Relaxed structures from a DFT study of an O vacancy holding one H in amorphous Ga-Zn oxide (Ga:Zn = 2:1)

They can include metastable forms and reference structures, such as a clean host or a free molecule. Learned potentials proposed many of the starting structures, and made any amorphous part.

A periodic cell (Ga48HO95Zn24, charge +1), relaxed in r2SCAN:
168
Lattice="12.835 0 0 0 12.835 0 0 0 12.835" pbc="T T T"
O 1.163 0.027 0.004
Ga 4.958 2.232 0.035
Ga 9.175 8.015 0.08
O 9.213 3.767 0.316
O 1.408 10.009 0.256
Ga 10.879 3.271 0.361
O 3.726 8.28 0.425
O 6.703 2.555 0.488
O 9.019 0.36 0.588
O 9.383 9.845 0.647
O 11.586 12.133 0.572
Ga 1.891 1.489 0.747
O 2.955 5.454 0.676
O 5.639 5.982 0.878
O 10.855 7.231 0.874
Ga 3.257 9.987 0.892
O 0.71 7.058 1.05
O 3.604 1.809 1.188
Ga 0.254 11.175 1.169
Ga 7.576 1.186 1.493
Ga 4.077 6.859 1.518
O 8.53 7.036 1.558
O 6.228 12.816 1.603
O 12.021 9.791 1.94
Zn 10.614 0.405 2.007
O 11.084 2.527 2.036
Zn 1.604 5.561 2.013
Ga 6.872 6.629 2.081
Ga 0.07 8.222 2.319
Ga 10.225 10.03 2.301
O 1.048 1.721 2.431
Ga 10.13 6.919 2.634
O 5.536 7.844 2.594
O 3.652 10.585 2.603
O 0.033 4.775 2.691
O 1.068 11.658 2.784
O 8.156 2.202 2.884
Ga 12.647 3.002 2.947
O 4.993 3.857 2.869
O 9.814 11.68 2.957
Zn 5.057 12.052 2.957
Zn 3.747 2.349 3.06
O 3.152 6.347 3.118
Zn 9.59 3.438 3.17
O 1.556 8.683 3.321
Zn 6.776 3.513 3.362
O 9.584 8.674 3.383
O 7.269 5.463 3.468
O 11.841 7.299 3.492
O 10.225 5.271 3.575
Ga 0.562 0.339 3.679
Ga 2.149 10.381 3.699
O 11.581 0.612 3.877
O 4.488 0.809 3.895
Ga 4.081 4.955 3.992
Ga 5.657 9.027 3.975
O 6.153 10.801 4.04
O 2.73 3.658 4.161
Ga 12.12 5.679 4.331
Zn 2.07 7.314 4.577
Ga 10.148 12.025 4.748
O 12.596 3.111 4.8
O 7.072 8.078 4.894
Ga 8.719 8.952 4.989
Ga 6.781 6.206 5.071
O 6.655 2.809 5.211
O 9.64 3.105 5.195
O 0.997 5.686 5.177
O 4.324 9.017 5.222
O 1.334 0.582 5.297
Ga 5.428 1.405 5.339
Ga 1.373 3.834 5.345
O 4.987 5.875 5.333
O 8.678 10.784 5.349
O 2.139 10.64 5.47
Zn 11.222 1.891 5.57
Zn 9.648 5.001 5.578
Ga 6.961 11.372 5.616
O 11.497 11.271 5.706
O 9.508 0.608 5.84
Ga 8.21 2.036 5.872
O 6.822 0.344 6.01
O 11.307 5.787 6.084
Ga 2.862 0.699 6.314
O 7.954 5.554 6.317
Ga 3.935 10.521 6.274
O 4.24 12.336 6.319
O 4.058 2.136 6.385
Zn 4.422 7.485 6.422
O 2.501 7.351 6.467
O 9.585 8.412 6.471
Zn 0.145 12.298 6.524
O 12.609 8.571 6.643
Zn 11.044 9.721 6.738
Zn 1.474 9.321 6.933
O 1.835 3.92 7.113
O 5.985 10.606 7.062
O 11.893 0.996 7.247
Ga 1.921 5.793 7.308
Ga 11.983 6.998 7.295
Zn 9.972 0.042 7.647
O 8.074 2.866 7.685
Zn 5.683 12.462 7.848
O 1.963 0.542 7.948
Ga 7.466 4.66 7.896
Zn 9.026 7.309 7.863
O 3.069 10.09 7.863
Zn 4.711 3.009 7.977
O 5.496 7.501 7.991
O 0.516 11.068 8.044
O 5.675 4.617 8.335
O 0.493 6.29 8.393
Zn 1.864 2.505 8.524
Zn 6.013 9.285 8.5
O 10.448 11.006 8.462
O 10.837 7.572 8.629
O 8.051 12.589 8.582
Ga 2.302 11.627 8.68
O 5.906 1.437 8.752
O 2.971 5.941 8.883
O 8.254 5.98 8.92
Ga 11.904 1.425 9.026
Ga 7.78 1.58 9.031
Ga 4.813 6.127 9.004
O 10.1 1.376 9.233
O 4.164 12.242 9.299
Ga 12.084 11.058 9.371
O 3.491 2.576 9.504
O 7.783 9.667 9.527
Ga 8.834 11.159 9.482
O 0.191 2.775 9.608
Ga 4.477 1.117 9.965
Ga 1.472 6.61 9.974
O 12.329 12.741 10.193
Ga 11.358 7.915 10.313
O 5.2 9.399 10.407
O 2.017 11.04 10.433
O 12.288 9.598 10.54
Zn 8.199 6.538 10.736
O 2.197 8.148 10.667
Zn 3.983 10.94 10.737
O 8.057 1.991 10.821
O 4.877 6.428 10.819
H 1.863 5.06 10.939
O 12.674 6.821 11.045
Zn 9.648 0.915 11.086
O 9.633 11.787 11.058
Ga 6.888 9.459 11.19
Ga 1.233 9.607 11.24
O 9.865 7.523 11.251
Zn 4.045 8.083 11.349
Ga 0.079 3.235 11.355
O 7.275 4.895 11.383
O 5.014 0.859 11.674
O 4.537 3.793 11.934
Ga 12.375 0.209 12.01
O 11.575 1.947 11.97
Ga 5.643 5.314 12.03
O 7.452 7.936 11.999
Ga 7.865 3.319 12.06
Ga 2.795 4.364 12.101
O 7.15 11.036 12.099
O 1.598 2.917 12.368
O 12.081 4.507 12.458
O 4.141 11.067 12.613
Ga 8.847 11.448 12.703
Zn 5.682 12.142 12.738
Ga 12.226 6.392 12.804

A periodic cell (Ga48HO95Zn24, charge +1), relaxed in HSE06:
168
Lattice="12.835 0 0 0 12.835 0 0 0 12.835" pbc="T T T"
Ga 4.96 2.233 0.03
Ga 9.174 8.023 0.075
O 1.403 10.02 0.247
O 9.23 3.754 0.276
Ga 10.892 3.266 0.352
O 3.729 8.293 0.435
O 6.709 2.54 0.466
O 9.01 0.341 0.624
O 9.383 9.85 0.648
O 11.608 12.145 0.57
Ga 1.897 1.498 0.747
O 2.952 5.478 0.67
O 5.639 5.996 0.88
O 10.84 7.214 0.868
Ga 3.252 9.999 0.885
O 0.688 7.057 1.05
O 3.606 1.829 1.184
Ga 0.244 11.163 1.171
Ga 7.57 1.185 1.496
Ga 4.08 6.869 1.52
O 8.522 7.054 1.558
O 6.216 12.826 1.605
O 12.009 9.781 1.927
Zn 10.615 0.39 2.014
O 11.095 2.54 2.03
Zn 1.603 5.579 2.014
Ga 6.87 6.638 2.081
Ga 0.059 8.22 2.317
Ga 10.217 10.022 2.304
O 1.053 1.721 2.429
Ga 10.118 6.917 2.626
O 5.541 7.85 2.598
O 3.625 10.599 2.593
O 0.039 4.768 2.693
O 1.044 11.65 2.785
O 8.152 2.221 2.863
Ga 12.654 3 2.948
O 4.996 3.864 2.876
O 9.828 11.666 2.973
Zn 5.052 12.054 2.964
Zn 3.753 2.357 3.061
O 3.161 6.351 3.117
Zn 9.608 3.426 3.17
O 1.537 8.678 3.322
Zn 6.778 3.522 3.367
O 9.578 8.671 3.387
O 7.272 5.472 3.462
O 11.824 7.301 3.478
O 10.224 5.274 3.573
Ga 0.56 0.341 3.671
Ga 2.131 10.375 3.685
O 11.586 0.62 3.869
O 4.49 0.816 3.9
Ga 4.087 4.963 3.99
Ga 5.664 9.021 3.984
O 6.14 10.795 4.047
O 2.744 3.67 4.179
Ga 12.108 5.69 4.316
Zn 2.063 7.308 4.577
O 12.622 3.093 4.797
Ga 10.121 12.012 4.763
O 7.078 8.073 4.895
Ga 8.719 8.951 4.991
O 0.975 5.698 5.148
Ga 6.794 6.204 5.066
O 6.667 2.787 5.204
O 9.649 3.096 5.196
O 4.338 9.007 5.233
O 1.339 0.541 5.286
Ga 5.431 1.4 5.339
Ga 1.371 3.868 5.336
O 5.004 5.873 5.324
O 8.654 10.779 5.343
O 2.139 10.604 5.456
Zn 11.233 1.883 5.562
Zn 9.658 4.99 5.578
Ga 6.941 11.364 5.625
O 11.476 11.27 5.709
O 9.497 0.606 5.84
Ga 8.218 2.039 5.875
O 6.803 0.329 6.022
O 11.31 5.792 6.08
Ga 2.857 0.693 6.306
O 7.957 5.543 6.312
Ga 3.918 10.506 6.268
O 4.217 12.316 6.303
O 4.066 2.115 6.394
Zn 4.431 7.47 6.422
O 2.512 7.317 6.466
O 9.576 8.421 6.475
Zn 0.128 12.294 6.518
O 12.607 8.562 6.662
Zn 11.046 9.714 6.742
Zn 1.464 9.328 6.933
O 1.845 3.937 7.102
O 5.974 10.607 7.071
O 11.897 0.996 7.248
Ga 1.945 5.79 7.342
Ga 11.997 6.982 7.299
Zn 9.979 0.066 7.66
O 8.059 2.863 7.685
Zn 5.628 12.463 7.826
O 1.966 0.548 7.941
Ga 7.468 4.662 7.894
Zn 9.045 7.301 7.868
O 3.056 10.098 7.858
Zn 4.721 3.003 7.983
O 5.486 7.5 8.006
O 0.51 11.078 8.044
O 5.679 4.622 8.331
O 0.507 6.29 8.402
Zn 1.875 2.514 8.518
Zn 6.008 9.286 8.51
O 10.454 11.011 8.478
O 10.851 7.548 8.632
O 8.094 12.611 8.592
Ga 2.293 11.633 8.675
O 5.895 1.419 8.754
O 2.978 5.941 8.913
O 8.258 5.973 8.917
Ga 11.93 1.428 9.024
Ga 7.754 1.579 9.025
Ga 4.821 6.125 9.018
O 10.136 1.416 9.225
O 4.144 12.248 9.3
Ga 12.089 11.062 9.376
O 3.498 2.573 9.501
O 7.776 9.692 9.535
Ga 8.841 11.167 9.485
O 0.209 2.775 9.612
Ga 4.469 1.112 9.969
Ga 1.471 6.614 9.988
O 12.326 12.741 10.199
Ga 11.361 7.913 10.311
O 5.2 9.4 10.419
O 2.006 11.032 10.42
O 12.291 9.593 10.53
Zn 8.216 6.52 10.742
O 2.194 8.148 10.682
Zn 3.969 10.935 10.728
O 8.06 1.993 10.801
O 4.888 6.425 10.828
H 1.85 5.048 10.945
Zn 9.655 0.916 11.038
O 12.674 6.824 11.049
O 9.617 11.798 11.067
Ga 6.888 9.466 11.193
Ga 1.228 9.607 11.237
O 9.873 7.527 11.252
Ga 0.092 3.243 11.354
O 7.273 4.89 11.396
Zn 4.047 8.076 11.359
O 5.006 0.863 11.672
O 4.535 3.801 11.95
Ga 12.397 0.219 12.012
O 11.601 1.951 11.97
Ga 7.87 3.309 12.047
Ga 5.646 5.314 12.041
O 7.467 7.945 11.985
Ga 2.798 4.371 12.115
O 7.147 11.03 12.117
O 1.601 2.931 12.377
O 12.083 4.509 12.449
O 4.135 11.069 12.603
Ga 8.839 11.453 12.71
Zn 5.675 12.141 12.743
O 1.18 0.044 12.83
Ga 12.215 6.389 12.801

A periodic cell (Ga48HO95Zn24, net moment 1 μB), relaxed in r2SCAN:
168
Lattice="12.835 0 0 0 12.835 0 0 0 12.835" pbc="T T T"
Ga 4.952 2.271 0.011
Ga 12.203 6.378 0.02
Ga 9.167 8.021 0.072
O 1.411 10.008 0.231
Ga 10.91 3.211 0.317
O 9.218 3.656 0.42
O 3.729 8.265 0.423
O 6.705 2.525 0.49
O 11.655 12.175 0.541
O 9.019 0.338 0.611
O 9.377 9.854 0.628
Ga 1.892 1.618 0.662
O 3.002 5.411 0.785
O 5.652 5.983 0.886
O 10.844 7.27 0.89
Ga 3.257 9.974 0.883
O 0.702 7.038 1.095
Ga 0.254 11.156 1.147
O 3.61 1.84 1.167
Ga 7.575 1.166 1.506
Ga 4.08 6.851 1.537
O 8.524 7.024 1.546
O 6.244 12.776 1.619
O 12.018 9.789 1.934
Zn 10.642 0.392 1.981
O 11.114 2.487 2.019
Zn 1.61 5.549 2.06
Ga 6.873 6.622 2.089
Ga 0.057 8.217 2.343
Ga 10.217 10.019 2.281
O 1.074 1.745 2.396
Ga 10.108 6.918 2.632
O 5.542 7.84 2.597
O 3.652 10.556 2.604
O 0.004 4.775 2.679
O 1.087 11.65 2.75
O 8.145 2.176 2.906
Ga 12.657 3.001 2.938
O 5 3.854 2.889
O 9.827 11.671 2.935
Zn 3.734 2.354 3.042
Zn 5.045 12.039 2.958
Zn 9.596 3.422 3.096
O 3.166 6.369 3.167
Zn 6.782 3.504 3.368
O 1.53 8.677 3.36
O 9.554 8.676 3.366
O 7.281 5.456 3.472
O 11.803 7.31 3.506
Ga 0.6 0.35 3.629
O 10.213 5.26 3.561
Ga 2.144 10.373 3.699
O 11.614 0.575 3.863
O 4.486 0.811 3.882
Ga 4.086 4.954 4.006
Ga 5.65 9.011 3.984
O 6.14 10.784 4.045
O 2.73 3.664 4.169
Ga 12.097 5.681 4.319
Zn 2.054 7.302 4.616
Ga 10.173 11.998 4.719
O 12.621 3.08 4.795
O 7.07 8.063 4.902
Ga 8.715 8.942 4.987
O 0.964 5.693 5.13
Ga 6.8 6.188 5.08
O 6.664 2.806 5.219
O 9.661 3.069 5.154
O 4.316 8.989 5.229
O 1.365 0.544 5.259
Ga 5.436 1.398 5.326
O 8.68 10.771 5.335
Ga 1.367 3.868 5.351
O 5.013 5.848 5.35
Zn 11.241 1.852 5.54
O 2.144 10.627 5.474
Zn 9.662 4.952 5.562
Ga 6.964 11.36 5.609
O 11.502 11.217 5.684
O 9.51 0.573 5.799
Ga 8.226 2.014 5.841
O 6.835 0.334 5.982
O 11.306 5.763 6.093
Ga 2.883 0.672 6.292
O 7.983 5.538 6.317
Ga 3.952 10.505 6.274
O 4.269 12.316 6.308
O 4.07 2.118 6.378
Zn 4.44 7.456 6.425
O 2.528 7.276 6.504
O 9.588 8.387 6.458
Zn 0.177 12.242 6.479
O 12.636 8.52 6.62
Zn 11.067 9.663 6.714
Zn 1.483 9.293 6.954
O 1.841 3.914 7.118
O 5.996 10.579 7.053
O 11.882 0.907 7.197
Ga 12.037 6.947 7.31
Ga 1.988 5.758 7.425
Zn 9.967 12.782 7.582
O 8.11 2.84 7.663
Zn 9.065 7.251 7.839
O 1.971 0.488 7.912
Ga 7.497 4.623 7.89
O 3.085 10.061 7.856
Zn 5.744 12.445 7.861
Zn 4.737 2.984 7.971
O 5.511 7.479 7.991
O 0.52 11.022 8.026
O 5.709 4.59 8.331
O 0.538 6.304 8.438
O 10.436 10.957 8.449
Zn 1.854 2.449 8.524
Zn 6.014 9.266 8.506
O 8.007 12.533 8.547
O 10.865 7.534 8.622
Ga 2.313 11.596 8.67
O 5.955 1.429 8.761
O 8.28 5.944 8.919
Ga 11.869 1.335 8.978
Ga 7.856 1.548 9.025
O 3.023 5.844 8.986
Ga 4.859 6.099 9.021
O 10.05 1.291 9.152
O 4.184 12.222 9.294
Ga 12.081 11.02 9.352
O 3.505 2.532 9.461
O 7.771 9.652 9.538
Ga 8.823 11.144 9.479
O 0.183 2.606 9.554
Ga 4.508 1.098 9.953
Ga 1.46 6.443 10.124
O 12.289 12.689 10.173
Ga 11.356 7.905 10.314
O 5.184 9.391 10.406
O 2.023 10.984 10.412
H 0.946 4.767 10.481
O 12.287 9.58 10.526
Zn 8.196 6.544 10.724
O 2.196 8.073 10.67
Zn 3.979 10.932 10.744
O 8.127 1.998 10.817
O 5.053 6.486 10.806
O 9.6 11.799 11.046
Zn 9.741 0.938 11.087
O 12.658 6.892 11.134
Ga 0.162 3.493 11.181
O 9.846 7.538 11.237
Ga 1.233 9.543 11.215
Ga 6.866 9.451 11.197
Zn 4.037 8.04 11.334
O 7.356 4.89 11.437
O 5.021 0.872 11.671
O 11.525 1.95 11.873
O 4.583 3.832 11.919
Ga 12.436 0.282 11.969
Ga 2.838 4.53 12.041
Ga 5.707 5.321 12.037
O 7.446 7.938 12.009
Ga 7.901 3.288 12.092
O 7.122 11.032 12.102
O 1.607 3.058 12.319
O 12.014 4.525 12.475
O 4.137 11.07 12.619
O 1.232 0.128 12.747
Ga 8.819 11.457 12.688
Zn 5.666 12.162 12.743

A periodic cell (Ga48HO95Zn24, net moment 1 μB), relaxed in HSE06:
168
Lattice="12.835 0 0 0 12.835 0 0 0 12.835" pbc="T T T"
Ga 4.955 2.275 0.005
Ga 12.191 6.372 0.011
Ga 9.166 8.024 0.07
O 1.405 10.02 0.222
Ga 10.916 3.203 0.304
O 9.229 3.65 0.392
O 3.73 8.278 0.435
O 6.711 2.51 0.47
O 11.694 12.187 0.543
O 9.012 0.316 0.649
O 9.376 9.854 0.63
Ga 1.9 1.642 0.655
O 3.007 5.435 0.784
O 5.656 6 0.887
O 10.829 7.245 0.885
Ga 3.251 9.987 0.876
O 0.68 7.029 1.093
O 3.612 1.869 1.164
Ga 0.229 11.119 1.16
Ga 7.569 1.164 1.508
Ga 4.084 6.861 1.54
O 8.517 7.042 1.55
O 6.232 12.785 1.621
O 11.997 9.762 1.925
Zn 10.648 0.378 1.983
O 11.123 2.498 2.009
Zn 1.612 5.558 2.058
Ga 6.873 6.631 2.092
Ga 0.045 8.201 2.344
Ga 10.2 10.004 2.288
O 1.075 1.741 2.388
Ga 10.099 6.909 2.626
O 5.547 7.846 2.604
O 3.625 10.572 2.594
O 0.013 4.765 2.684
O 1.059 11.635 2.75
O 8.14 2.192 2.889
Ga 12.663 2.994 2.937
O 5.006 3.862 2.899
O 9.847 11.654 2.949
Zn 3.746 2.362 3.043
Zn 5.043 12.04 2.965
Zn 9.612 3.406 3.096
O 3.175 6.372 3.168
Zn 6.785 3.514 3.377
O 1.511 8.671 3.357
O 9.55 8.665 3.376
O 7.285 5.467 3.471
O 11.789 7.302 3.498
Ga 0.599 0.349 3.619
O 10.213 5.256 3.56
Ga 2.128 10.365 3.687
O 11.62 0.584 3.854
O 4.489 0.817 3.888
Ga 4.09 4.961 4.007
Ga 5.658 9.005 3.996
O 6.131 10.778 4.051
O 2.743 3.673 4.185
Ga 12.089 5.68 4.309
Zn 2.052 7.295 4.613
Ga 10.15 11.987 4.732
O 12.643 3.066 4.79
O 7.075 8.059 4.906
Ga 8.714 8.939 4.993
O 0.95 5.697 5.111
Ga 6.809 6.187 5.08
O 1.373 0.509 5.244
O 6.675 2.785 5.216
O 9.667 3.06 5.157
O 4.331 8.983 5.241
Ga 5.441 1.393 5.328
Ga 1.368 3.886 5.344
O 5.027 5.848 5.345
O 8.659 10.765 5.327
Zn 11.25 1.845 5.532
O 2.146 10.596 5.46
Zn 9.67 4.942 5.563
Ga 6.948 11.352 5.617
O 11.483 11.221 5.691
O 9.499 0.569 5.799
Ga 8.233 2.015 5.849
O 6.819 0.32 5.994
O 11.309 5.764 6.091
Ga 2.882 0.665 6.282
O 7.985 5.527 6.315
Ga 3.937 10.494 6.27
O 4.253 12.299 6.295
O 4.079 2.097 6.387
Zn 4.443 7.444 6.428
O 2.534 7.251 6.498
O 9.579 8.397 6.467
Zn 0.161 12.249 6.479
O 12.63 8.516 6.639
Zn 11.066 9.662 6.72
Zn 1.47 9.307 6.951
O 1.845 3.926 7.109
O 5.99 10.582 7.063
O 11.883 0.916 7.199
Ga 12.045 6.936 7.311
Ga 2 5.755 7.44
Zn 9.966 12.801 7.594
O 8.096 2.837 7.666
Zn 9.082 7.243 7.845
Zn 5.705 12.449 7.844
O 1.973 0.491 7.9
Ga 7.496 4.624 7.89
O 3.072 10.071 7.852
Zn 4.746 2.976 7.98
O 5.503 7.479 8.003
O 0.513 11.033 8.026
O 5.711 4.594 8.328
O 0.548 6.302 8.439
Zn 1.858 2.454 8.52
Zn 6.013 9.265 8.515
O 10.439 10.964 8.466
O 10.875 7.511 8.627
O 8.037 12.55 8.554
Ga 2.305 11.604 8.664
O 5.949 1.416 8.769
O 8.284 5.935 8.917
Ga 11.882 1.343 8.978
Ga 7.842 1.547 9.026
O 3.028 5.854 8.996
Ga 4.864 6.098 9.031
O 10.071 1.321 9.142
O 4.169 12.228 9.293
Ga 12.083 11.027 9.356
O 3.508 2.526 9.46
O 7.766 9.676 9.548
Ga 8.828 11.155 9.486
O 0.192 2.607 9.563
Ga 4.502 1.094 9.957
Ga 1.464 6.458 10.123
O 12.28 12.691 10.175
Ga 11.36 7.902 10.313
O 5.186 9.389 10.417
O 2.014 10.981 10.398
H 0.966 4.772 10.47
O 12.288 9.578 10.516
Zn 8.217 6.524 10.732
O 2.193 8.08 10.683
Zn 3.968 10.925 10.732
O 8.135 1.999 10.806
O 5.051 6.478 10.813
Zn 9.76 0.946 11.057
O 12.66 6.892 11.132
O 9.585 11.812 11.057
Ga 0.176 3.51 11.176
O 9.857 7.537 11.242
Ga 1.228 9.549 11.21
Ga 6.867 9.456 11.2
Zn 4.038 8.034 11.346
O 7.354 4.885 11.448
O 5.015 0.877 11.672
O 11.522 1.938 11.873
O 4.583 3.843 11.933
Ga 12.462 0.293 11.966
Ga 2.845 4.548 12.049
Ga 5.711 5.324 12.047
O 7.462 7.944 11.995
Ga 7.905 3.28 12.083
O 7.119 11.025 12.119
O 1.606 3.094 12.33
O 12.007 4.522 12.455
O 4.133 11.067 12.606
O 1.267 0.179 12.695
Ga 8.81 11.459 12.694
Zn 5.658 12.161 12.747

A periodic cell (Ga48HO95Zn24, charge -1), relaxed in r2SCAN:
168
Lattice="12.835 0 0 0 12.835 0 0 0 12.835" pbc="T T T"
O 12.112 4.536 0.039
Ga 12.195 6.38 0.126
Ga 9.174 8.034 0.092
O 1.416 10.026 0.23
O 6.628 2.555 0.425
Ga 10.889 3.255 0.388
O 9.178 3.633 0.372
O 3.737 8.273 0.397
O 8.993 0.366 0.635
Ga 1.812 1.728 0.592
O 9.368 9.884 0.622
O 11.649 12.191 0.552
O 2.932 5.419 0.713
O 5.619 5.975 0.862
Ga 3.261 9.977 0.879
O 10.852 7.359 0.965
O 3.534 1.924 1.116
Ga 0.261 11.181 1.146
O 0.696 7.088 1.18
Ga 7.529 1.222 1.47
Ga 4.03 6.823 1.487
O 8.516 7.005 1.542
O 6.231 12.8 1.61
Zn 10.617 0.404 1.991
Zn 1.589 5.542 2.039
O 12.024 9.835 1.979
O 11.062 2.505 2.09
Ga 6.848 6.626 2.061
Ga 10.21 10.037 2.274
O 1.028 1.807 2.362
Ga 0.035 8.253 2.413
O 5.535 7.85 2.576
O 3.655 10.557 2.606
Ga 10.091 6.942 2.671
O 1.115 11.68 2.737
O 0.033 4.824 2.832
O 8.109 2.222 2.873
O 4.985 3.868 2.88
O 9.809 11.679 2.945
Zn 5.049 12.042 2.947
Zn 3.708 2.374 2.999
Ga 12.622 3.048 2.968
Zn 9.572 3.444 3.143
O 3.163 6.37 3.15
Zn 6.765 3.536 3.365
O 1.523 8.702 3.414
O 9.526 8.697 3.362
O 7.26 5.476 3.463
Ga 0.615 0.392 3.592
O 10.203 5.291 3.604
O 11.779 7.36 3.591
Ga 2.145 10.401 3.709
O 4.49 0.837 3.842
O 11.629 0.544 3.866
Ga 4.082 4.967 4.005
Ga 5.665 9.011 3.965
O 6.159 10.786 4.026
O 2.733 3.674 4.178
Ga 12.123 5.746 4.401
Zn 2.086 7.306 4.627
Ga 10.215 11.975 4.722
O 12.651 3.035 4.83
O 7.078 8.068 4.904
Ga 8.726 8.94 5.009
Ga 6.81 6.193 5.088
O 1.407 0.525 5.214
O 6.688 2.825 5.217
O 9.682 3.055 5.159
O 0.993 5.719 5.222
O 4.333 8.995 5.217
Ga 5.461 1.417 5.276
Ga 1.375 3.878 5.369
O 5.017 5.858 5.351
O 8.702 10.766 5.35
Zn 11.27 1.813 5.545
O 2.14 10.633 5.494
Zn 9.699 4.939 5.589
Ga 6.99 11.368 5.586
O 11.542 11.144 5.651
O 9.55 0.557 5.793
Ga 8.245 1.99 5.827
O 6.869 0.351 5.92
Ga 2.917 0.659 6.249
O 11.338 5.737 6.169
O 4.31 12.304 6.249
O 8.012 5.537 6.31
Ga 3.961 10.502 6.257
O 4.104 2.106 6.352
Zn 4.464 7.475 6.441
Zn 0.242 12.159 6.427
O 2.552 7.316 6.523
O 9.609 8.37 6.47
O 12.678 8.448 6.707
Zn 11.124 9.602 6.709
Zn 1.538 9.226 6.99
O 6.037 10.596 7.043
O 1.879 3.91 7.125
O 11.936 0.818 7.167
Ga 12.121 6.867 7.428
Ga 2.052 5.764 7.46
O 8.159 2.819 7.643
Zn 10.023 12.776 7.587
Zn 5.728 12.434 7.826
O 2.023 0.439 7.865
Zn 4.791 3.002 7.922
Ga 7.574 4.607 7.886
Zn 9.122 7.23 7.858
O 5.638 7.492 7.937
O 3.136 10.051 7.854
O 0.547 10.981 8.028
O 5.798 4.572 8.317
O 10.471 10.924 8.45
Zn 1.932 2.426 8.495
Zn 6.076 9.282 8.495
O 8.094 12.537 8.511
O 0.628 6.225 8.56
O 5.995 1.387 8.717
O 10.904 7.473 8.68
Ga 2.332 11.573 8.662
Ga 11.981 1.262 8.946
O 3.183 5.852 8.9
O 8.33 5.925 8.937
Ga 7.882 1.528 8.992
Ga 4.978 6.114 8.976
O 10.156 1.316 9.129
O 4.209 12.21 9.284
O 3.59 2.536 9.398
Ga 12.109 10.959 9.358
Ga 8.872 11.151 9.479
O 0.396 2.348 9.627
O 7.806 9.673 9.552
Ga 4.541 1.092 9.914
O 12.276 12.615 10.196
H 11.942 4.476 10.295
Ga 1.572 6.322 10.296
Ga 11.395 7.824 10.38
O 5.215 9.417 10.382
O 2.04 10.964 10.405
O 12.301 9.531 10.543
O 2.222 8.071 10.649
Zn 3.989 10.932 10.744
O 8.142 1.991 10.774
O 5.126 6.544 10.763
Zn 8.186 6.527 10.754
Zn 9.796 0.984 11.04
Ga 12.763 3.453 11.111
O 9.592 11.843 11.053
O 12.691 6.864 11.241
Ga 1.25 9.514 11.217
Ga 6.882 9.481 11.203
O 9.86 7.478 11.284
Zn 4.058 8.062 11.29
O 7.289 4.879 11.414
O 4.988 0.918 11.655
O 4.414 3.913 11.846
O 11.5 1.967 11.913
Ga 2.607 4.649 11.891
Ga 12.431 0.287 11.965
Ga 7.867 3.281 12.043
Ga 5.625 5.312 12.003
O 7.463 7.971 12.015
O 7.108 11.071 12.102
O 1.477 3.1 12.194
O 4.151 11.074 12.619
Ga 8.803 11.5 12.691
Zn 5.645 12.22 12.728
O 1.219 0.164 12.759
Ga 4.852 2.37 12.77
